Relaxed structures from a DFT study of interstitial H in amorphous In-Ga-Zn oxide (In:Ga:Zn = 2:2:1)

They can include metastable forms and reference structures, such as a clean host or a free molecule. Learned potentials proposed many of the starting structures, and made any amorphous part.

A periodic cell (Ga28HIn28O98Zn14, charge +1), relaxed in r2SCAN:
169
Lattice="12.9777 0 0 0 12.9777 0 0 0 12.9777" pbc="T T T"
Ga 9.264 10.763 0.09
O 5.292 5.662 0.171
O 7.733 7.818 0.203
Ga 6.189 11.067 0.233
Zn 4.889 3.62 0.416
O 6.004 12.877 0.435
Zn 2.126 2.522 0.493
In 3.308 6.424 0.471
In 10.861 5.19 0.601
In 12.815 10.123 0.608
Ga 9.549 7.885 0.715
O 9.388 3.779 0.766
O 1.93 9.886 0.9
O 3.472 1.214 0.958
O 9.122 0.752 1.138
O 4.802 10.109 1.076
O 12.783 12.278 1.13
O 7.768 10.914 1.204
O 10.129 9.559 1.262
Ga 0.494 6.805 1.579
In 6.452 6.813 1.56
O 12.497 8.327 1.731
O 12.383 5.367 1.985
O 9.751 6.554 1.976
In 7.32 0.159 2.11
O 4.525 7.425 2.107
O 1.684 3.227 2.245
O 2.108 6.297 2.287
In 9.641 2.403 2.353
O 4.68 3.64 2.36
O 11.721 2.531 2.541
Zn 3.59 0.329 2.587
O 7.122 5.219 2.706
Ga 2.085 10.269 2.728
Ga 0.041 3.848 2.76
Ga 4.93 9.214 2.769
O 7.527 2.171 2.933
Zn 8.196 9.903 2.922
O 0.28 10.472 3.038
Ga 12.629 12.243 3.006
Ga 6.347 3.608 3.125
O 6.771 8.432 3.113
O 5.487 0.079 3.269
In 11.398 9.307 3.34
Ga 3.148 3.334 3.364
H 5.38 12.042 3.445
O 10.998 11.529 3.507
O 2.709 11.84 3.457
In 8.959 5.697 3.608
O 3.154 9.075 3.624
O 8.087 11.81 3.751
In 3.262 6.772 3.901
O 5.32 10.62 3.908
O 9.507 3.798 4.14
O 9.496 9.082 4.121
O 0.2 0.551 4.17
O 3.412 1.661 4.178
O 9.897 1.146 4.369
O 12.958 3.919 4.594
Ga 9.707 12.291 4.564
In 11.794 2.024 4.673
O 3.007 4.549 4.71
O 6.119 3.314 4.959
O 12.265 8.182 4.967
Zn 1.829 0.942 5.118
O 5.011 6.613 5.092
Zn 6.721 11.386 5.123
In 5.26 1.208 5.196
In 8.316 2.403 5.241
In 6.72 7.828 5.224
In 3.61 10.981 5.27
O 8.224 6.385 5.394
O 2.319 7.177 5.711
O 7.249 0.784 5.843
Zn 5.227 4.819 5.918
Ga 0.936 8.321 5.876
Zn 9.262 9.791 5.922
O 7.271 9.696 6.078
O 5.24 12.186 6.132
Ga 12.32 4.492 6.245
O 1.571 10.006 6.153
O 9.735 11.633 6.288
Ga 2.344 3.994 6.422
O 2.378 12.519 6.369
O 10.922 5.699 6.469
Ga 11.427 7.477 6.502
O 11.668 2.809 6.599
O 1.772 2.227 6.695
O 4.228 9.524 6.684
Zn 3.969 7.431 6.791
In 8.811 5.113 6.934
O 12.057 12.842 7.037
O 10.072 8.513 7.137
In 0.628 11.581 7.131
O 8.815 3.108 7.155
O 0.882 4.925 7.163
O 4.86 1.612 7.326
O 3.876 4.461 7.309
O 5.926 7.605 7.4
O 0.033 7.721 7.433
O 6.536 4.811 7.608
In 6.572 0.303 7.796
In 6.043 9.708 7.862
Ga 10.368 12.521 7.928
In 3.028 0.858 7.988
In 12.604 1.725 8.093
In 2.83 9.757 8.236
O 8.569 12.945 8.482
In 5.257 3.315 8.551
In 1.174 6.421 8.641
Ga 6.517 6.365 8.595
O 8.422 6.403 8.552
O 2.937 7.582 8.621
Ga 9.197 8.143 8.666
O 1.004 10.484 8.91
O 1.197 0.536 9.031
O 10.791 1.117 8.984
O 6.336 11.537 8.96
O 3.437 11.912 8.983
In 9 2.196 9.099
O 7.83 9.269 9.134
O 6.813 1.967 9.298
O 10.491 11.154 9.322
O 4.563 9.58 9.492
O 3.248 2.509 9.704
O 12.947 2.986 9.75
O 10.16 3.862 9.932
In 8.35 11.303 9.905
O 10.093 7.49 10.085
O 4.978 4.658 10.153
Zn 4.125 7.816 10.231
Ga 4.846 11.357 10.235
O 1.913 5.215 10.283
Zn 9.451 5.616 10.253
O 12.813 6.794 10.311
O 6.092 7.14 10.274
In 1.752 11.869 10.304
Zn 1.486 2.019 10.409
Ga 3.313 4.096 10.677
O 4.949 0.163 10.887
Ga 11.534 3.061 10.9
Ga 11.424 11.109 10.881
Ga 11.551 7.844 11.109
In 7.256 8.635 11.251
In 6.692 1.114 11.393
O 8.71 2.08 11.377
Zn 6.155 5.479 11.436
O 12.974 12.017 11.359
O 8.044 5.157 11.511
Ga 0.542 5.538 11.481
O 8.949 9.834 11.514
O 6.066 10.363 11.538
O 8.164 12.551 11.574
O 12.051 9.525 11.672
O 3.298 11.224 11.692
O 11.293 1.539 12.063
O 12.178 4.4 12.085
O 3.645 8.055 12.09
O 1.199 1.427 12.209
Ga 9.607 0.646 12.305
Ga 8.173 3.559 12.375
O 10.563 11.902 12.39
O 3.145 4.017 12.544
Zn 4.072 0.143 12.571
Ga 12.696 0.421 12.609
O 6.466 2.855 12.636
O 10.766 7.023 12.581
Ga 3.433 9.732 12.799
O 1.214 6.532 12.859

A periodic cell (Ga28HIn28O98Zn14, charge +1), relaxed in HSE06:
169
Lattice="12.9777 0 0 0 12.9777 0 0 0 12.9777" pbc="T T T"
Ga 9.258 10.734 0.095
O 5.253 5.684 0.158
O 7.711 7.79 0.19
Ga 6.194 11.081 0.231
Zn 4.883 3.642 0.399
Zn 2.127 2.492 0.495
In 3.311 6.493 0.492
O 6.007 12.883 0.452
In 10.867 5.181 0.603
In 12.856 10.131 0.609
Ga 9.52 7.851 0.718
O 9.399 3.774 0.752
O 1.949 9.913 0.916
O 3.403 1.131 0.972
O 9.117 0.759 1.139
O 4.81 10.121 1.08
O 12.768 12.266 1.12
O 7.767 10.929 1.196
O 10.052 9.52 1.292
Ga 0.492 6.817 1.575
In 6.439 6.81 1.553
O 12.502 8.349 1.726
O 12.398 5.371 1.965
O 9.737 6.521 1.975
In 7.325 0.157 2.112
O 4.54 7.435 2.108
O 1.686 3.238 2.247
In 9.634 2.405 2.344
O 4.685 3.602 2.345
O 2.113 6.36 2.291
O 11.706 2.556 2.542
Zn 3.608 0.319 2.62
O 7.099 5.211 2.681
Ga 0.044 3.856 2.757
Ga 4.942 9.223 2.773
Ga 2.097 10.272 2.753
O 7.53 2.163 2.917
Zn 8.236 9.893 2.902
O 0.29 10.479 3.037
Ga 12.632 12.245 3.001
Ga 6.346 3.589 3.112
O 6.781 8.432 3.112
O 5.506 0.075 3.289
Ga 3.155 3.331 3.359
In 11.419 9.314 3.354
O 11.012 11.53 3.508
O 2.718 11.83 3.5
H 5.395 12.051 3.465
In 8.923 5.677 3.591
O 3.167 9.066 3.613
O 8.099 11.813 3.745
In 3.261 6.79 3.912
O 5.316 10.614 3.925
O 9.477 3.793 4.119
O 9.53 9.095 4.129
O 0.201 0.564 4.154
O 3.434 1.667 4.185
O 9.907 1.151 4.375
O 12.934 3.934 4.584
Ga 9.716 12.294 4.555
In 11.798 2.034 4.654
O 3.006 4.558 4.692
O 6.126 3.318 4.944
O 12.276 8.194 4.983
Zn 1.837 0.938 5.119
O 5.016 6.635 5.086
Zn 6.733 11.37 5.113
In 5.272 1.219 5.21
In 8.33 2.409 5.245
In 6.727 7.834 5.215
In 3.633 11.004 5.294
O 8.216 6.377 5.375
O 2.327 7.198 5.71
O 7.25 0.821 5.859
Zn 5.251 4.834 5.907
Ga 0.94 8.329 5.899
Zn 9.273 9.784 5.931
O 7.274 9.683 6.083
O 5.266 12.199 6.125
O 1.574 10.009 6.18
Ga 12.34 4.484 6.254
O 9.736 11.633 6.275
Ga 2.365 3.998 6.413
O 2.385 12.522 6.384
O 10.939 5.693 6.476
Ga 11.436 7.472 6.508
O 11.714 2.788 6.586
O 1.813 2.235 6.672
O 4.231 9.548 6.703
Zn 3.97 7.455 6.79
In 8.824 5.137 6.928
O 8.832 3.141 7.143
O 10.08 8.502 7.149
O 12.058 12.797 7.076
O 0.904 4.933 7.159
In 0.653 11.585 7.154
O 4.869 1.604 7.341
O 3.904 4.452 7.287
O 5.927 7.616 7.398
O 0.038 7.705 7.44
O 6.549 4.827 7.615
In 6.573 0.295 7.793
In 6.05 9.706 7.867
Ga 10.346 12.493 7.926
In 3.02 0.883 7.992
In 12.561 1.687 8.105
In 2.84 9.764 8.247
In 5.277 3.322 8.528
O 8.432 6.415 8.546
O 8.549 12.906 8.474
Ga 6.531 6.384 8.588
O 2.927 7.592 8.627
In 1.178 6.42 8.651
Ga 9.21 8.151 8.683
O 10.741 1.108 8.948
O 1.027 10.483 8.919
O 1.184 0.527 9.013
O 6.327 11.53 8.954
O 3.429 11.934 8.995
In 8.99 2.209 9.084
O 7.83 9.263 9.143
O 6.829 1.971 9.279
O 10.474 11.149 9.345
O 4.561 9.592 9.491
O 3.216 2.492 9.677
O 12.905 2.953 9.738
O 10.142 3.853 9.943
In 8.337 11.304 9.912
O 4.973 4.619 10.147
O 10.12 7.48 10.079
Zn 4.121 7.836 10.237
Ga 4.841 11.373 10.228
O 1.902 5.188 10.275
Zn 9.438 5.615 10.255
O 12.843 6.815 10.337
O 6.088 7.139 10.27
In 1.746 11.875 10.299
Zn 1.458 2.014 10.396
Ga 3.307 4.065 10.661
O 4.97 0.166 10.9
Ga 11.517 3.059 10.908
Ga 11.41 11.1 10.898
Ga 11.555 7.838 11.128
In 7.23 8.643 11.255
In 6.696 1.132 11.378
O 8.704 2.078 11.376
Zn 6.139 5.469 11.426
O 12.966 12.006 11.35
O 8.029 5.152 11.509
Ga 0.554 5.534 11.486
O 8.916 9.83 11.516
O 6.047 10.361 11.547
O 8.147 12.563 11.559
O 12.033 9.523 11.707
O 3.287 11.239 11.686
O 11.277 1.521 12.05
O 12.171 4.41 12.072
O 3.626 8.089 12.094
O 1.164 1.432 12.199
Ga 9.589 0.638 12.306
Ga 8.175 3.558 12.369
O 10.538 11.888 12.395
O 3.146 3.942 12.509
Zn 4.085 0.13 12.58
Ga 12.684 0.41 12.597
O 6.465 2.866 12.618
O 10.753 7.011 12.588
Ga 3.443 9.766 12.804
O 1.232 6.514 12.87

A periodic cell (Ga28HIn28O98Zn14, charge -1), relaxed in r2SCAN:
169
Lattice="12.9777 0 0 0 12.9777 0 0 0 12.9777" pbc="T T T"
O 5.095 5.641 0.129
O 7.695 7.694 0.091
Ga 9.163 10.674 0.142
Ga 6.134 11.226 0.206
Zn 4.759 3.565 0.381
In 12.853 10.294 0.409
O 6.038 0.044 0.465
In 3.288 6.646 0.502
H 0.342 1.911 0.575
Zn 1.953 2.389 0.589
O 9.464 3.72 0.678
In 10.935 5.134 0.667
Ga 9.472 7.749 0.756
O 1.916 9.934 0.924
O 3.321 1.111 1.009
O 4.7 10.312 1.081
O 9.155 0.8 1.182
O 7.655 10.889 1.21
O 12.896 12.281 1.204
O 9.879 9.438 1.371
In 6.461 6.676 1.481
Ga 0.462 7.019 1.536
O 12.489 8.57 1.661
O 12.487 5.524 1.986
O 9.843 6.427 1.974
O 4.636 7.52 2.088
In 7.355 0.126 2.17
O 1.715 3.414 2.27
O 4.665 3.595 2.328
O 2.108 6.683 2.287
In 9.582 2.506 2.397
O 7.176 4.97 2.402
Zn 3.904 0.271 2.563
O 11.654 2.801 2.595
Ga 4.777 9.291 2.638
Ga 2.042 10.37 2.742
Ga 0.082 4.01 2.81
Zn 8.167 9.728 2.914
O 7.553 2.128 2.997
O 7.526 7.668 3.035
Ga 6.335 3.521 3.081
Ga 12.658 12.293 3.061
O 0.337 10.554 3.337
O 5.624 0.035 3.374
Ga 3.17 3.35 3.377
In 11.398 9.427 3.35
O 11 11.627 3.48
O 2.835 11.864 3.465
In 8.717 5.868 3.578
O 3.202 9.229 3.661
O 6.108 9.759 3.741
O 8.15 11.807 3.744
In 3.256 6.801 3.958
O 0.193 0.709 4.113
O 3.435 1.695 4.169
O 9.367 3.938 4.191
O 9.557 9.203 4.229
O 9.903 1.221 4.404
O 0.015 4.049 4.638
Ga 9.706 12.346 4.579
In 11.774 2.151 4.661
O 2.979 4.648 4.658
Zn 6.54 11.423 4.801
O 6.104 3.362 4.935
In 6.719 7.995 5.038
O 12.258 8.233 4.98
Zn 1.825 1.037 5.058
In 5.288 1.179 5.145
O 5.028 6.697 5.055
In 8.288 2.459 5.272
In 3.414 11.045 5.359
O 8.095 6.416 5.479
O 2.299 7.284 5.731
O 7.245 0.823 5.904
Zn 5.305 4.913 5.908
Ga 0.893 8.406 5.927
Zn 9.193 9.896 5.992
O 5.155 12.102 5.967
O 7.246 9.752 6.13
Ga 12.316 4.615 6.264
O 1.5 10.091 6.275
O 9.719 11.723 6.319
O 2.276 12.606 6.339
Ga 2.344 4.076 6.388
O 10.907 5.788 6.526
Ga 11.379 7.573 6.511
O 1.769 2.318 6.634
O 11.635 2.936 6.588
O 4.135 9.584 6.703
Zn 3.945 7.511 6.81
In 8.795 5.144 6.911
O 11.979 12.934 6.982
O 8.79 3.145 7.212
O 3.894 4.514 7.245
O 0.891 4.994 7.189
O 10.05 8.604 7.197
O 4.863 1.586 7.284
In 0.572 11.72 7.265
O 5.81 7.646 7.457
O 12.97 7.773 7.465
O 6.507 4.828 7.623
In 6.586 0.359 7.83
In 5.994 9.763 7.82
In 2.991 0.912 7.925
Ga 10.325 12.595 7.94
In 12.529 1.809 8.053
In 2.758 9.828 8.301
O 8.544 0.002 8.548
In 5.23 3.323 8.507
Ga 6.472 6.401 8.581
O 8.37 6.421 8.56
In 1.133 6.469 8.681
O 2.864 7.654 8.668
Ga 9.13 8.156 8.676
O 1.074 0.519 8.845
O 6.284 11.588 8.948
O 10.749 1.202 8.966
O 0.932 10.555 8.999
O 3.362 11.982 8.966
In 8.945 2.242 9.17
O 7.766 9.29 9.15
O 6.771 2 9.338
O 10.46 11.237 9.366
O 3.206 2.531 9.51
O 4.532 9.639 9.485
O 12.942 2.992 9.78
In 8.3 11.324 9.928
O 10.156 3.879 10.013
O 10.039 7.48 10.081
O 4.918 4.611 10.152
Zn 4.115 7.868 10.215
Ga 4.783 11.42 10.217
Zn 1.485 2.011 10.284
O 1.922 5.233 10.311
Zn 9.391 5.625 10.277
O 12.764 6.738 10.338
O 6.024 7.133 10.292
In 1.655 12.005 10.353
Ga 3.265 4.025 10.646
O 4.909 0.204 10.912
Ga 11.519 3.026 10.943
Ga 11.322 11.099 10.953
Ga 11.484 7.789 11.12
In 7.177 8.664 11.25
O 8.708 2.051 11.423
Zn 6.079 5.443 11.428
In 6.656 1.104 11.519
O 7.96 5.123 11.479
Ga 0.55 5.515 11.514
O 8.886 9.834 11.508
O 11.946 9.467 11.641
O 6.003 10.419 11.554
O 3.245 11.242 11.62
O 12.92 11.842 11.585
O 8.157 12.548 11.612
O 1.686 0.756 11.706
O 11.378 1.405 11.956
O 12.24 4.338 12.138
O 3.649 8.179 12.087
Zn 3.685 0.279 12.371
Ga 9.646 0.61 12.369
O 3.034 3.65 12.439
Ga 8.158 3.557 12.385
O 10.501 11.804 12.526
O 6.428 2.916 12.645
O 10.74 6.954 12.588
Ga 12.948 0.514 12.687
Ga 3.399 9.852 12.776
O 1.222 6.588 12.851

A periodic cell (Ga28HIn28O98Zn14, charge -1), relaxed in HSE06:
169
Lattice="12.9777 0 0 0 12.9777 0 0 0 12.9777" pbc="T T T"
O 5.078 5.658 0.128
O 7.684 7.686 0.086
Ga 9.162 10.658 0.134
Ga 6.142 11.243 0.204
Zn 4.769 3.592 0.376
In 12.866 10.285 0.412
O 6.069 0.055 0.478
In 3.302 6.695 0.52
H 0.33 1.892 0.578
Zn 1.966 2.365 0.612
O 9.474 3.728 0.67
In 10.938 5.143 0.665
Ga 9.459 7.737 0.755
O 1.92 9.957 0.931
O 3.273 1.028 1.019
O 4.7 10.334 1.078
O 9.16 0.814 1.179
O 7.662 10.891 1.197
O 12.869 12.264 1.195
O 9.87 9.424 1.354
In 6.463 6.679 1.477
Ga 0.475 7.016 1.551
O 12.509 8.574 1.68
O 12.495 5.519 1.975
O 9.835 6.413 1.967
O 4.658 7.539 2.073
In 7.37 0.141 2.168
O 1.715 3.407 2.283
O 4.673 3.568 2.321
O 2.127 6.71 2.297
In 9.586 2.514 2.385
O 7.156 4.978 2.398
Zn 3.919 0.258 2.581
O 11.651 2.799 2.6
Ga 4.785 9.305 2.629
Ga 0.079 4.007 2.81
Ga 2.052 10.366 2.756
Zn 8.19 9.734 2.899
O 7.565 2.135 2.984
O 7.535 7.656 3.028
Ga 6.341 3.515 3.075
Ga 12.659 12.294 3.054
O 0.348 10.563 3.34
O 5.649 0.054 3.382
Ga 3.18 3.354 3.378
In 11.425 9.432 3.374
O 11.014 11.623 3.494
O 2.862 11.84 3.492
In 8.708 5.851 3.562
O 3.216 9.217 3.646
O 6.128 9.759 3.719
O 8.16 11.824 3.731
In 3.258 6.816 3.972
O 0.19 0.706 4.113
O 3.455 1.699 4.164
O 9.354 3.929 4.163
O 9.578 9.213 4.213
O 9.913 1.224 4.421
O 12.966 4.056 4.632
O 2.983 4.662 4.646
Ga 9.711 12.347 4.577
In 11.778 2.152 4.652
Zn 6.52 11.441 4.747
O 6.115 3.371 4.924
Zn 1.835 1.046 5.05
O 5.035 6.718 5.05
In 6.73 7.99 5.005
O 12.263 8.238 5.004
In 5.297 1.193 5.151
In 8.302 2.467 5.272
In 3.414 11.064 5.387
O 8.091 6.396 5.461
O 2.304 7.303 5.731
O 7.239 0.862 5.919
Zn 5.338 4.931 5.907
Ga 0.893 8.41 5.95
O 5.162 12.112 5.948
Zn 9.184 9.875 5.984
O 7.237 9.703 6.132
Ga 12.338 4.597 6.281
O 1.497 10.094 6.288
O 9.709 11.705 6.304
O 2.268 12.611 6.342
Ga 2.375 4.087 6.385
O 10.925 5.772 6.538
Ga 11.386 7.559 6.527
O 1.835 2.331 6.599
O 11.692 2.905 6.587
O 4.125 9.609 6.723
Zn 3.934 7.531 6.822
In 8.797 5.168 6.917
O 11.961 12.885 7.029
O 8.814 3.175 7.2
O 3.926 4.519 7.233
O 0.916 5.001 7.188
O 10.046 8.582 7.195
O 4.867 1.58 7.293
In 0.582 11.721 7.266
O 5.774 7.645 7.496
O 12.974 7.757 7.476
O 6.52 4.836 7.64
In 6.58 0.352 7.828
In 5.994 9.752 7.82
In 2.982 0.931 7.912
Ga 10.291 12.55 7.94
In 12.461 1.761 8.089
In 2.758 9.837 8.318
In 5.241 3.325 8.496
O 8.515 12.929 8.535
Ga 6.472 6.408 8.594
O 8.367 6.435 8.562
In 1.136 6.464 8.696
O 2.841 7.669 8.685
Ga 9.135 8.166 8.688
O 1.067 0.531 8.823
O 6.263 11.579 8.934
O 10.682 1.175 8.952
O 0.942 10.568 8.994
O 3.348 12.008 8.971
In 8.927 2.253 9.16
O 7.762 9.286 9.159
O 6.782 2 9.316
O 10.441 11.219 9.382
O 3.198 2.534 9.495
O 4.521 9.654 9.487
O 12.902 2.96 9.778
In 8.28 11.32 9.934
O 10.139 3.867 10.026
O 4.923 4.591 10.149
O 10.08 7.466 10.053
Zn 4.111 7.889 10.223
Ga 4.772 11.435 10.207
Zn 1.477 2.018 10.259
O 1.913 5.206 10.315
Zn 9.385 5.627 10.279
O 6.02 7.138 10.306
In 1.639 12.018 10.341
O 12.8 6.761 10.367
Ga 3.273 4.011 10.644
O 4.922 0.199 10.935
Ga 11.507 3.033 10.962
Ga 11.313 11.093 10.961
Ga 11.491 7.788 11.128
In 7.152 8.674 11.261
O 8.697 2.048 11.421
Zn 6.075 5.44 11.428
In 6.654 1.108 11.533
O 7.958 5.122 11.48
Ga 0.565 5.521 11.53
O 8.859 9.829 11.504
O 5.987 10.42 11.562
O 3.224 11.249 11.604
O 12.911 11.835 11.575
O 8.142 12.556 11.597
O 1.658 0.756 11.681
O 11.934 9.468 11.665
O 11.367 1.404 11.955
O 12.236 4.355 12.133
O 3.629 8.206 12.095
Zn 3.642 0.27 12.35
Ga 9.633 0.608 12.364
O 3.051 3.59 12.421
Ga 8.166 3.557 12.377
O 10.476 11.805 12.511
O 6.433 2.928 12.629
O 10.726 6.95 12.582
Ga 12.934 0.503 12.677
Ga 3.399 9.882 12.777
O 1.246 6.571 12.875

A periodic cell (Ga28HIn28O98Zn14, charge -1), relaxed in r2SCAN:
169
Lattice="12.9777 0 0 0 12.9777 0 0 0 12.9777" pbc="T T T"
O 5.105 5.616 0.124
O 7.696 7.661 0.08
Ga 9.158 10.64 0.134
Ga 6.132 11.178 0.193
Zn 4.758 3.539 0.377
In 12.841 10.261 0.385
O 6.024 12.975 0.449
In 3.28 6.602 0.487
H 0.328 1.879 0.593
Zn 1.933 2.383 0.594
O 9.45 3.672 0.694
In 10.912 5.106 0.707
Ga 9.461 7.723 0.771
O 1.905 9.904 0.909
O 3.318 1.119 1.002
O 9.134 0.687 1.142
O 4.693 10.275 1.071
O 7.65 10.854 1.206
O 12.891 12.25 1.198
O 9.888 9.416 1.361
In 6.451 6.667 1.48
Ga 0.457 7.008 1.531
O 12.498 8.565 1.674
O 12.469 5.528 2.014
O 9.8 6.397 2.001
O 4.617 7.501 2.081
In 7.314 0.111 2.162
In 9.625 2.336 2.307
O 1.693 3.399 2.284
O 4.674 3.569 2.328
O 2.101 6.629 2.275
O 7.166 5 2.479
Zn 3.869 0.276 2.569
Ga 4.759 9.271 2.639
O 11.577 2.883 2.677
Ga 2.024 10.349 2.724
Ga 0.083 4.031 2.849
Zn 8.148 9.727 2.913
O 7.635 2.163 3
O 7.482 7.722 3.019
Ga 6.347 3.513 3.092
Ga 12.659 12.287 3.055
O 5.608 0.113 3.354
Ga 3.17 3.336 3.373
In 11.397 9.433 3.352
O 0.33 10.554 3.355
O 2.829 11.84 3.442
O 10.988 11.649 3.457
In 8.671 5.964 3.647
O 3.169 9.2 3.646
O 8.129 11.82 3.735
O 6.046 9.78 3.776
In 3.247 6.787 3.945
O 0.182 0.729 4.08
O 3.395 1.682 4.173
O 9.554 9.235 4.222
O 9.893 1.247 4.378
Ga 9.693 12.347 4.563
In 11.775 2.14 4.716
O 0.03 4.027 4.675
O 9.214 4.173 4.669
O 2.978 4.627 4.664
O 6.059 3.308 4.93
Zn 6.559 11.428 4.855
O 5.014 6.677 5.046
O 12.255 8.242 4.987
Zn 1.797 1.031 5.072
In 6.663 8.042 5.064
In 5.25 1.171 5.159
In 8.253 2.423 5.315
In 3.395 11.026 5.344
O 8.143 6.632 5.545
O 2.293 7.266 5.72
O 7.222 0.765 5.899
Zn 5.257 4.882 5.893
Ga 0.9 8.4 5.92
O 5.11 12.102 5.94
Zn 9.193 9.886 6.003
O 7.24 9.821 6.136
Ga 12.318 4.619 6.292
O 1.5 10.087 6.271
O 9.727 11.729 6.299
O 2.262 12.598 6.337
Ga 2.324 4.054 6.393
Ga 11.393 7.594 6.531
O 11.614 2.947 6.624
O 10.946 5.812 6.565
O 1.734 2.301 6.654
In 8.849 5.081 6.733
O 4.131 9.567 6.692
Zn 3.939 7.491 6.804
O 11.984 12.946 6.961
O 0.892 4.983 7.21
O 10.09 8.645 7.231
O 4.854 1.572 7.299
O 8.723 3.099 7.278
O 3.868 4.484 7.255
In 0.564 11.712 7.269
O 5.822 7.651 7.42
O 0.015 7.783 7.473
O 6.473 4.807 7.569
In 6.584 0.357 7.849
In 5.987 9.756 7.824
In 2.982 0.891 7.936
Ga 10.328 12.587 7.929
In 12.529 1.804 8.074
In 2.752 9.806 8.292
In 5.231 3.317 8.51
O 8.413 6.348 8.482
Ga 6.523 6.383 8.503
O 8.545 12.958 8.543
Ga 9.126 8.096 8.647
In 1.128 6.462 8.695
O 2.871 7.63 8.659
O 1.065 0.493 8.857
O 10.757 1.168 8.982
O 0.924 10.533 8.992
O 6.279 11.573 8.951
O 3.356 11.955 8.964
O 7.769 9.251 9.126
In 8.947 2.218 9.182
O 10.465 11.215 9.343
O 6.751 1.972 9.365
O 3.187 2.505 9.524
O 4.526 9.615 9.477
O 12.943 2.97 9.814
In 8.304 11.284 9.903
O 10.161 3.837 10.041
O 9.963 7.448 10.119
O 4.902 4.569 10.172
Zn 9.358 5.566 10.216
O 6.052 7.093 10.236
Zn 4.139 7.833 10.196
Ga 4.778 11.389 10.22
Zn 1.48 1.976 10.304
O 1.907 5.225 10.326
O 12.716 6.691 10.331
In 1.654 11.971 10.355
Ga 3.243 4.004 10.652
O 4.89 0.173 10.915
Ga 11.323 11.051 10.928
Ga 11.519 3.003 10.977
Ga 11.439 7.741 11.124
In 7.197 8.618 11.224
O 8.703 2.014 11.427
Zn 6.077 5.432 11.407
In 6.641 1.074 11.507
O 7.953 5.081 11.469
Ga 0.523 5.492 11.52
O 8.884 9.811 11.495
O 6.001 10.368 11.543
O 11.934 9.421 11.621
O 3.241 11.206 11.619
O 12.915 11.797 11.581
O 8.139 12.511 11.582
O 1.674 0.716 11.72
O 11.371 1.373 11.977
O 3.649 8.136 12.07
O 12.231 4.31 12.179
Ga 9.635 0.549 12.317
Zn 3.681 0.248 12.384
Ga 8.151 3.523 12.381
O 3.016 3.653 12.455
O 10.496 11.763 12.497
O 10.749 6.928 12.629
Ga 12.945 0.476 12.685
O 6.433 2.867 12.675
O 1.203 6.58 12.843
Ga 3.396 9.807 12.767
